Relaxed structures from a DFT study of Zn(iPr-amd)(C2H5) adsorbed on Cu(111)

They can include metastable forms and reference structures, such as a clean host or a free molecule. Learned potentials proposed many of the starting structures, and made any amorphous part.

A slab (C10Cu100H22N2Zn), relaxed in rev-vdW-DF2 with the first 50 atoms held:
135
Lattice="12.7551 0 0 -6.3776 11.0463 0 0 0 25" pbc="T T F"
Cu 1.275 0.736 6
Cu 3.826 0.736 6
Cu 6.378 0.736 6
Cu 8.929 0.736 6
Cu 11.48 0.736 6
Cu 0 2.946 6
Cu 2.551 2.946 6
Cu 5.102 2.946 6
Cu 7.653 2.946 6
Cu 10.204 2.946 6
Cu -1.276 5.155 6
Cu 1.275 5.155 6
Cu 3.826 5.155 6
Cu 6.378 5.155 6
Cu 8.929 5.155 6
Cu -2.551 7.364 6
Cu 0 7.364 6
Cu 2.551 7.364 6
Cu 5.102 7.364 6
Cu 7.653 7.364 6
Cu -3.827 9.573 6
Cu -1.276 9.573 6
Cu 1.275 9.573 6
Cu 3.826 9.573 6
Cu 6.378 9.573 6
Cu 0 0 8.083
Cu 2.551 0 8.083
Cu 5.102 0 8.083
Cu 7.653 0 8.083
Cu 10.204 0 8.083
Cu -1.276 2.209 8.083
Cu 1.276 2.209 8.083
Cu 3.826 2.209 8.083
Cu 6.378 2.209 8.083
Cu 8.929 2.209 8.083
Cu -2.551 4.418 8.083
Cu 0 4.418 8.083
Cu 2.551 4.418 8.083
Cu 5.102 4.418 8.083
Cu 7.653 4.418 8.083
Cu -3.827 6.628 8.083
Cu -1.276 6.628 8.083
Cu 1.275 6.628 8.083
Cu 3.826 6.628 8.083
Cu 6.378 6.628 8.083
Cu -5.102 8.837 8.083
Cu -2.551 8.837 8.083
Cu 0 8.837 8.083
Cu 2.551 8.837 8.083
Cu 5.102 8.837 8.083
Cu -0.013 1.482 10.145
Cu 2.547 1.483 10.148
Cu 5.106 1.482 10.148
Cu 7.652 1.465 10.133
Cu 10.193 1.462 10.13
Cu -1.284 3.695 10.143
Cu 6.37 3.69 10.136
Cu 5.099 5.897 10.115
Cu -5.121 10.321 10.122
Cu -2.541 10.32 10.126
Cu 0.002 10.305 10.142
Cu 2.545 10.297 10.148
Cu 5.09 10.301 10.142
Cu 1.272 3.69 10.153
Cu 3.822 3.689 10.151
Cu 8.921 3.708 10.164
Cu -2.573 5.904 10.204
Cu -0.008 5.899 10.151
Cu 2.547 5.898 10.152
Cu 7.667 5.9 10.207
Cu -3.835 8.09 10.187
Cu -1.314 8.085 10.196
Cu 1.265 8.098 10.156
Cu 3.829 8.095 10.151
Cu 6.411 8.078 10.196
Cu 10.222 2.889 12.148
Cu -3.838 9.683 12.099
Cu 6.366 0.733 12.214
Cu 8.915 0.718 12.201
Cu 11.473 0.725 12.21
Cu 1.254 0.777 12.203
Cu 3.828 0.778 12.205
Cu 7.606 2.904 12.157
Cu -0.006 2.957 12.214
Cu 2.539 2.966 12.221
Cu 5.085 2.955 12.23
Cu 6.342 5.143 12.192
Cu -1.259 5.158 12.204
Cu 1.267 5.168 12.223
Cu 3.807 5.168 12.213
Cu -0.016 7.372 12.23
Cu 2.542 7.372 12.234
Cu 5.098 7.37 12.22
Cu -1.271 9.605 12.196
Cu 1.266 9.572 12.221
Cu 3.816 9.57 12.219
Cu 6.356 9.593 12.186
Cu 8.922 5.093 12.306
Cu -2.578 7.42 12.362
Cu 7.662 7.37 12.403
H -3.937 9.488 13.981
H 9.483 3.138 14.091
Zn 5.102 5.899 14.231
N -3.825 7.44 14.158
N 9.115 5.138 14.271
C -3.911 8.765 14.836
C 9.346 3.841 14.947
C 9.082 6.302 14.896
H 6.675 8.814 14.87
H 7.238 3.332 15
H -1.754 8.895 15.092
H -1.279 4.213 15.2
C 7.516 9.034 15.549
C -2.669 9.207 15.62
C 8.112 3.296 15.67
C -2.103 3.721 15.741
H -2.661 10.306 15.678
H 10.909 2.654 15.834
H -5.296 10.101 15.818
H 8.283 2.244 15.945
H 4.962 3.535 16.246
C 5.122 5.723 16.2
H 3.405 4.37 16.341
C -3.489 6.372 16.395
H 6.174 5.777 16.523
H 7.368 8.449 16.467
H 7.859 3.848 16.588
H -2.42 6.497 16.628
H 4.607 6.607 16.609
H -2.632 8.822 16.647
C 4.458 4.423 16.659
H -2.159 4.137 16.755
H -4.028 7.21 16.837
H 8.922 5.456 16.878
H 4.471 4.323 17.759

A slab (C10Cu100H22N2Zn), relaxed in rev-vdW-DF2 with the first 50 atoms held:
135
Lattice="12.7551 0 0 -6.3776 11.0463 0 0 0 25" pbc="T T F"
Cu 1.275 0.736 6
Cu 3.826 0.736 6
Cu 6.378 0.736 6
Cu 8.929 0.736 6
Cu 11.48 0.736 6
Cu 0 2.946 6
Cu 2.551 2.946 6
Cu 5.102 2.946 6
Cu 7.653 2.946 6
Cu 10.204 2.946 6
Cu -1.276 5.155 6
Cu 1.275 5.155 6
Cu 3.826 5.155 6
Cu 6.378 5.155 6
Cu 8.929 5.155 6
Cu -2.551 7.364 6
Cu 0 7.364 6
Cu 2.551 7.364 6
Cu 5.102 7.364 6
Cu 7.653 7.364 6
Cu -3.827 9.573 6
Cu -1.276 9.573 6
Cu 1.275 9.573 6
Cu 3.826 9.573 6
Cu 6.378 9.573 6
Cu 0 0 8.083
Cu 2.551 0 8.083
Cu 5.102 0 8.083
Cu 7.653 0 8.083
Cu 10.204 0 8.083
Cu -1.276 2.209 8.083
Cu 1.276 2.209 8.083
Cu 3.826 2.209 8.083
Cu 6.378 2.209 8.083
Cu 8.929 2.209 8.083
Cu -2.551 4.418 8.083
Cu 0 4.418 8.083
Cu 2.551 4.418 8.083
Cu 5.102 4.418 8.083
Cu 7.653 4.418 8.083
Cu -3.827 6.628 8.083
Cu -1.276 6.628 8.083
Cu 1.275 6.628 8.083
Cu 3.826 6.628 8.083
Cu 6.378 6.628 8.083
Cu -5.102 8.837 8.083
Cu -2.551 8.837 8.083
Cu 0 8.837 8.083
Cu 2.551 8.837 8.083
Cu 5.102 8.837 8.083
Cu 0.008 1.482 10.147
Cu 5.092 1.472 10.15
Cu 7.641 1.47 10.142
Cu 10.213 1.478 10.129
Cu -1.268 3.685 10.138
Cu 1.273 3.695 10.149
Cu 8.923 3.675 10.144
Cu -2.558 5.878 10.123
Cu 2.544 5.894 10.116
Cu 7.641 5.889 10.149
Cu -3.848 8.111 10.125
Cu 3.817 8.097 10.137
Cu -5.105 10.322 10.144
Cu 5.103 10.321 10.134
Cu 2.552 1.475 10.157
Cu 3.817 3.685 10.154
Cu 6.367 3.683 10.152
Cu -0.004 5.94 10.193
Cu 5.092 5.892 10.153
Cu -1.269 8.107 10.188
Cu 1.254 8.117 10.206
Cu 6.361 8.105 10.15
Cu -2.524 10.291 10.196
Cu -0.007 10.295 10.203
Cu 2.525 10.299 10.165
Cu 8.96 0.797 12.144
Cu -2.652 7.314 12.1
Cu 1.271 0.746 12.222
Cu 3.816 0.734 12.229
Cu 6.357 0.767 12.198
Cu 11.49 0.751 12.199
Cu 5.084 2.949 12.224
Cu -0.004 2.955 12.215
Cu 2.539 2.951 12.233
Cu 7.637 2.952 12.215
Cu 10.206 2.961 12.209
Cu -1.296 5.14 12.182
Cu 6.356 5.15 12.224
Cu 8.894 5.129 12.204
Cu 1.258 5.168 12.213
Cu 3.813 5.152 12.22
Cu 2.562 7.358 12.194
Cu 5.091 7.357 12.233
Cu 7.606 7.359 12.207
Cu -3.865 9.577 12.198
Cu 3.87 9.57 12.158
Cu 6.374 9.581 12.215
Cu 1.317 9.613 12.304
Cu -0.03 7.378 12.405
Cu -1.317 9.542 12.363
H -2.426 7.304 13.981
H 9.099 0.036 14.087
Zn 2.52 5.902 14.232
N -0.713 8.431 14.159
N 1.175 9.761 14.268
C -1.817 7.694 14.836
H -0.764 5.797 14.882
C 0.189 9.144 14.895
C 2.18 10.613 14.944
H 3.675 9.041 15.006
H -3.017 9.492 15.085
H 7.163 1.219 15.192
C -1.384 6.412 15.554
C -2.825 8.546 15.617
C 8.005 0.76 15.732
H -3.779 7.999 15.675
C 3.268 9.819 15.672
H 8.796 1.521 15.819
H -2.278 5.825 15.817
H 4.093 10.495 15.946
C 2.574 6.018 16.204
H 4.56 6.936 16.36
C 0.03 9.276 16.392
H 4.576 5.17 16.472
H -0.812 6.583 16.477
H 2.001 6.916 16.488
H 2.024 5.144 16.591
H -2.513 8.775 16.643
H 2.914 9.328 16.59
H -0.621 10.135 16.617
H 7.677 0.506 16.748
C 4.003 6.069 16.748
H -0.42 8.389 16.839
H 0.992 9.447 16.877
H 4.019 6.139 17.85

A slab (C10Cu100H22N2Zn), relaxed in rev-vdW-DF2 with the first 50 atoms held:
135
Lattice="12.7551 0 0 -6.3776 11.0463 0 0 0 25" pbc="T T F"
Cu 1.275 0.736 6
Cu 3.826 0.736 6
Cu 6.378 0.736 6
Cu 8.929 0.736 6
Cu 11.48 0.736 6
Cu 0 2.946 6
Cu 2.551 2.946 6
Cu 5.102 2.946 6
Cu 7.653 2.946 6
Cu 10.204 2.946 6
Cu -1.276 5.155 6
Cu 1.275 5.155 6
Cu 3.826 5.155 6
Cu 6.378 5.155 6
Cu 8.929 5.155 6
Cu -2.551 7.364 6
Cu 0 7.364 6
Cu 2.551 7.364 6
Cu 5.102 7.364 6
Cu 7.653 7.364 6
Cu -3.827 9.573 6
Cu -1.276 9.573 6
Cu 1.275 9.573 6
Cu 3.826 9.573 6
Cu 6.378 9.573 6
Cu 0 0 8.083
Cu 2.551 0 8.083
Cu 5.102 0 8.083
Cu 7.653 0 8.083
Cu 10.204 0 8.083
Cu -1.276 2.209 8.083
Cu 1.276 2.209 8.083
Cu 3.826 2.209 8.083
Cu 6.378 2.209 8.083
Cu 8.929 2.209 8.083
Cu -2.551 4.418 8.083
Cu 0 4.418 8.083
Cu 2.551 4.418 8.083
Cu 5.102 4.418 8.083
Cu 7.653 4.418 8.083
Cu -3.827 6.628 8.083
Cu -1.276 6.628 8.083
Cu 1.275 6.628 8.083
Cu 3.826 6.628 8.083
Cu 6.378 6.628 8.083
Cu -5.102 8.837 8.083
Cu -2.551 8.837 8.083
Cu 0 8.837 8.083
Cu 2.551 8.837 8.083
Cu 5.102 8.837 8.083
Cu 2.547 1.472 10.143
Cu 5.102 1.471 10.142
Cu 7.649 1.483 10.149
Cu 10.194 1.473 10.145
Cu -1.285 3.681 10.142
Cu 1.27 3.686 10.143
Cu 3.826 3.684 10.14
Cu -0.006 5.904 10.13
Cu 2.553 5.901 10.138
Cu -3.839 8.101 10.136
Cu -1.278 8.101 10.137
Cu 1.273 8.111 10.142
Cu 3.831 8.101 10.147
Cu 6.376 8.098 10.113
Cu -5.107 10.313 10.146
Cu -2.557 10.305 10.15
Cu -0.002 10.31 10.147
Cu 5.096 10.309 10.147
Cu -0.006 1.472 10.151
Cu 6.376 3.713 10.2
Cu 8.917 3.709 10.187
Cu -2.592 5.884 10.18
Cu 5.14 5.881 10.21
Cu 7.64 5.87 10.238
Cu 2.549 10.31 10.154
Cu -1.246 5.164 12.149
Cu 1.263 0.744 12.215
Cu 3.811 0.732 12.206
Cu 6.369 0.726 12.206
Cu 8.921 0.733 12.219
Cu 11.47 0.741 12.215
Cu -0.007 2.948 12.209
Cu 2.527 2.94 12.193
Cu 5.074 2.923 12.184
Cu 7.639 2.913 12.209
Cu 10.205 2.93 12.194
Cu 1.264 5.166 12.194
Cu 3.792 5.159 12.164
Cu -2.552 7.415 12.167
Cu -0.001 7.381 12.201
Cu 2.542 7.383 12.196
Cu 5.099 7.403 12.211
Cu 7.645 7.414 12.189
Cu -3.836 9.593 12.231
Cu -1.28 9.585 12.214
Cu 1.269 9.579 12.22
Cu 3.815 9.584 12.233
Cu 6.365 9.598 12.202
Cu 8.902 5.159 12.376
Cu 6.338 5.139 12.549
H -1.868 5.544 14.033
H 3.683 4.93 14.184
Zn 6.447 8.152 14.237
N 8.895 5.214 14.356
H 4.938 2.744 14.486
N 6.577 5.005 14.547
C -2.509 5.397 14.938
H 10.68 3.271 14.957
H 4.271 6.421 14.989
C 7.804 5.066 15.107
C 4.146 5.335 15.111
H -2.706 7.55 15.109
C 5.456 4.633 15.438
C 5.265 3.114 15.479
C -1.907 4.152 15.599
H 6.2 2.59 15.727
H -0.819 4.287 15.698
C -2.315 6.709 15.706
H 3.412 5.153 15.911
H -1.239 6.882 15.863
H -5.832 10.645 15.982
H 5.196 10.281 16.11
H 4.49 2.829 16.208
C 6.482 8.507 16.183
H 5.696 4.965 16.459
H 7.482 8.218 16.547
C 6.192 9.982 16.472
H 10.446 3.926 16.596
C 7.923 4.972 16.619
H -2.807 6.731 16.688
H 5.745 7.848 16.671
H 7.521 4.015 16.983
H 8.953 5.043 16.954
H 7.358 5.783 17.102
H 6.226 10.201 17.553

A slab (C10Cu100H22N2Zn), relaxed in rev-vdW-DF2 with the first 50 atoms held:
135
Lattice="12.7551 0 0 -6.3776 11.0463 0 0 0 25" pbc="T T F"
Cu 1.275 0.736 6
Cu 3.826 0.736 6
Cu 6.378 0.736 6
Cu 8.929 0.736 6
Cu 11.48 0.736 6
Cu 0 2.946 6
Cu 2.551 2.946 6
Cu 5.102 2.946 6
Cu 7.653 2.946 6
Cu 10.204 2.946 6
Cu -1.276 5.155 6
Cu 1.275 5.155 6
Cu 3.826 5.155 6
Cu 6.378 5.155 6
Cu 8.929 5.155 6
Cu -2.551 7.364 6
Cu 0 7.364 6
Cu 2.551 7.364 6
Cu 5.102 7.364 6
Cu 7.653 7.364 6
Cu -3.827 9.573 6
Cu -1.276 9.573 6
Cu 1.275 9.573 6
Cu 3.826 9.573 6
Cu 6.378 9.573 6
Cu 0 0 8.083
Cu 2.551 0 8.083
Cu 5.102 0 8.083
Cu 7.653 0 8.083
Cu 10.204 0 8.083
Cu -1.276 2.209 8.083
Cu 1.276 2.209 8.083
Cu 3.826 2.209 8.083
Cu 6.378 2.209 8.083
Cu 8.929 2.209 8.083
Cu -2.551 4.418 8.083
Cu 0 4.418 8.083
Cu 2.551 4.418 8.083
Cu 5.102 4.418 8.083
Cu 7.653 4.418 8.083
Cu -3.827 6.628 8.083
Cu -1.276 6.628 8.083
Cu 1.275 6.628 8.083
Cu 3.826 6.628 8.083
Cu 6.378 6.628 8.083
Cu -5.102 8.837 8.083
Cu -2.551 8.837 8.083
Cu 0 8.837 8.083
Cu 2.551 8.837 8.083
Cu 5.102 8.837 8.083
Cu 0.001 1.476 10.144
Cu 10.2 1.468 10.148
Cu -1.281 3.671 10.132
Cu 3.822 3.679 10.134
Cu -2.566 5.899 10.13
Cu 5.093 5.895 10.14
Cu 7.642 5.897 10.145
Cu -3.827 8.109 10.141
Cu 3.83 8.108 10.128
Cu 6.382 8.11 10.143
Cu -2.552 10.308 10.147
Cu -0.007 10.314 10.149
Cu 2.551 10.312 10.142
Cu 5.107 10.316 10.146
Cu 2.544 1.488 10.157
Cu 5.094 1.478 10.158
Cu 7.647 1.473 10.154
Cu 1.264 3.72 10.199
Cu 6.368 3.683 10.154
Cu 8.918 3.68 10.15
Cu 0.009 5.896 10.205
Cu 2.523 5.887 10.168
Cu -1.249 8.082 10.193
Cu 1.257 8.096 10.168
Cu -5.1 10.315 10.152
Cu -1.369 5.106 12.123
Cu 1.264 0.74 12.208
Cu 3.819 0.735 12.208
Cu 6.363 0.745 12.223
Cu 8.915 0.739 12.218
Cu 11.469 0.736 12.218
Cu -0.03 2.927 12.206
Cu 7.631 2.945 12.223
Cu 10.17 2.922 12.212
Cu 2.541 2.963 12.229
Cu 5.083 2.957 12.233
Cu 3.826 5.16 12.182
Cu 6.364 5.159 12.204
Cu 8.885 5.154 12.209
Cu -2.578 7.369 12.191
Cu 2.609 7.41 12.151
Cu 5.115 7.381 12.186
Cu 7.647 7.373 12.211
Cu -3.832 9.577 12.216
Cu -1.28 9.577 12.219
Cu 1.276 9.603 12.191
Cu 3.832 9.595 12.209
Cu 6.377 9.583 12.218
Cu 1.241 5.145 12.446
Cu 0.017 7.371 12.36
H -1.262 5.308 14.098
N 0.576 6.29 14.072
Zn 2.827 4.303 14.387
H 5.337 6.604 14.563
H 3.02 1.028 14.707
C -0.597 5.78 14.862
C 1.554 6.906 14.877
H -1.716 7.658 14.868
H 0.351 8.69 15.033
N 2.667 6.271 15.11
H 2.1 8.972 15.092
H 0.3 3.843 15.291
H 1.449 1.52 15.356
C 1.294 8.294 15.419
C 2.531 1.514 15.571
C 5.083 6.329 15.6
C -1.455 6.839 15.558
H 5.136 5.231 15.684
C 3.083 2.912 15.811
C -0.201 4.665 15.826
H -2.393 6.369 15.89
H 3.706 7.947 15.873
H 4.174 2.875 15.98
C 3.704 6.849 15.987
H -1.1 4.254 16.311
H 5.85 6.76 16.26
H 2.688 0.849 16.44
H -0.962 7.262 16.445
H 1.277 8.311 16.52
H 0.474 5.03 16.617
H 2.626 3.363 16.71
C 3.387 6.496 17.447
H 3.423 5.406 17.589
H 2.391 6.849 17.75
H 4.131 6.956 18.113
